Relaxed structures from a DFT study of these cases:
- bulk wurtzite GaN; stress-free
- bulk fcc Au; stress-free
- a shorted capacitor of wurtzite GaN (0001) between Au(111) electrodes; 8 cation planes thick, fcc Au strained to fit the film, abrupt single-domain model

They can include metastable forms, forms that only their symmetry keeps from distorting, and reference structures, such as a clean host or a free molecule. Many lattices were held, and may come from another functional. Learned potentials proposed many of the starting structures, and made any amorphous part.

A periodic stack of film and electrode (45 Au, 56 Ga and 56 N atoms), relaxed in r2SCAN+rVV10 with its third lattice vector free:
157
Lattice="-1.5906 8.2652 0 -7.9532 2.7551 0 2.197 -2.0925 33.332" pbc="T T T"
N -1.612 2.673 1.84
N -4.801 2.674 1.907
N -6.387 5.433 1.926
N -3.206 5.424 1.927
N -7.968 8.19 1.906
N -4.787 8.182 1.927
N -1.607 8.173 1.904
Ga -1.601 0.846 2.509
Ga -6.386 3.59 2.532
Ga -3.197 3.579 2.514
Ga -7.989 6.348 2.512
Ga -4.795 6.346 2.545
Ga -1.61 6.343 2.534
Ga -6.381 9.104 2.533
N -1.611 0.842 4.475
N -6.388 3.592 4.49
N -3.203 3.587 4.477
N -7.983 6.347 4.476
N -4.796 6.346 4.499
N -1.615 6.346 4.491
N -6.387 9.102 4.491
Ga -0.027 -0.081 5.111
Ga -4.795 2.674 5.109
Ga -1.614 2.674 5.11
Ga -6.391 5.43 5.109
Ga -3.205 5.423 5.111
Ga -7.978 8.181 5.111
Ga -4.792 8.187 5.108
N -0.027 -0.082 7.069
N -4.797 2.673 7.067
N -1.616 2.674 7.068
N -6.39 5.429 7.068
N -3.208 5.425 7.069
N -7.979 8.181 7.069
N -4.796 8.185 7.067
Ga -1.616 0.838 7.692
Ga -6.387 3.592 7.69
Ga -3.207 3.589 7.693
Ga -7.98 6.345 7.696
Ga -4.798 6.347 7.689
Ga -1.618 6.346 7.69
Ga -6.388 9.101 7.69
N -6.39 3.59 9.649
N -4.799 6.345 9.649
N -1.617 6.344 9.649
N -6.389 9.101 9.649
N -1.618 0.835 9.65
N -3.209 3.59 9.651
N -7.982 6.345 9.653
Ga -0.027 -0.085 10.272
Ga -4.8 2.672 10.276
Ga -1.62 2.67 10.277
Ga -6.389 5.426 10.274
Ga -3.208 5.427 10.274
Ga -7.98 8.183 10.275
Ga -4.8 8.182 10.274
N -0.025 -0.086 12.231
N -4.798 2.671 12.236
N -1.618 2.667 12.234
N -6.387 5.425 12.232
N -3.208 5.426 12.231
N -7.979 8.181 12.233
N -4.798 8.181 12.232
Ga -1.615 0.829 12.856
Ga -6.391 3.589 12.856
Ga -3.206 3.591 12.857
Ga -0.027 3.586 12.852
Ga -4.798 6.345 12.855
Ga -1.617 6.343 12.856
Ga -6.388 9.098 12.857
N -1.613 0.827 14.815
N -6.388 3.586 14.814
N -3.201 3.589 14.816
N -0.024 3.585 14.807
N -4.793 6.342 14.814
N -1.616 6.34 14.815
N -6.386 9.092 14.816
Ga -0.024 -0.091 15.443
Ga -4.793 2.668 15.425
Ga -1.609 2.665 15.436
Ga -6.386 5.427 15.433
Ga -3.205 5.426 15.447
Ga -7.982 8.173 15.436
Ga -4.793 8.176 15.444
N -0.023 -0.095 17.407
N -4.793 2.666 17.386
N -1.606 2.666 17.392
N -6.387 5.423 17.388
N -3.203 5.422 17.412
N -7.976 8.171 17.391
N -4.788 8.174 17.409
Ga -6.384 3.586 18.033
Ga -3.199 3.577 18.035
Ga -6.387 9.093 18.029
Ga -1.602 0.839 18.083
Ga -0.019 3.584 18.091
Ga -4.806 6.336 18.084
Ga -1.605 6.329 18.092
Au -0.437 2.073 20.368
Au -1.001 4.82 20.388
Au -6.281 6.686 20.365
Au 0.089 -0.726 20.468
Au -2.529 0.275 20.483
Au -5.201 1.142 20.516
Au -3.112 3.018 20.518
Au -5.772 3.889 20.483
Au -3.675 5.768 20.465
Au 0.649 0.757 23.009
Au -1.985 1.692 23.042
Au 0.139 3.525 22.952
Au -2.514 4.438 23.042
Au -5.176 5.345 23.026
Au -0.399 6.267 23.031
Au -3.059 7.185 23.034
Au -5.697 8.11 23.028
Au -4.64 2.598 23.055
Au -0.933 0.373 25.506
Au -6.235 2.209 25.501
Au -1.464 3.135 25.542
Au -6.763 4.98 25.462
Au -1.992 5.872 25.527
Au -4.634 6.803 25.533
Au -7.297 7.719 25.525
Au -3.582 1.304 25.569
Au -4.096 4.059 25.565
Au 0.03 -0.938 27.94
Au -0.454 1.895 27.945
Au -5.727 3.662 27.926
Au -2.557 0.033 27.992
Au -5.262 0.93 28.001
Au -6.278 6.413 27.951
Au -3.099 2.756 28.147
Au -0.99 4.612 28.128
Au -3.654 5.507 28.137
Au 0.621 0.594 30.204
Au -5.748 7.912 30.295
Au -1.862 1.54 30.542
Au -5.269 5.008 30.536
Au -0.568 6.235 30.537
Au -4.58 2.27 30.56
Au 0.148 3.492 30.553
Au -2.571 4.263 30.551
Au -3.256 7.009 30.573
N 0.609 -1.294 32.659
N -4.213 1.528 32.689
N -1.042 1.504 32.661
N 0.585 4.213 32.684
N -5.749 4.29 32.656
N -2.59 4.256 32.721
N -4.145 7.026 32.691
Ga 0.591 0.581 33.165
Ga -2.617 0.588 33.271
Ga -1.01 3.325 33.302
Ga -4.189 3.355 33.302
Ga -5.757 6.109 33.269
Ga -2.575 6.089 33.304
Ga 0.599 6.065 33.266
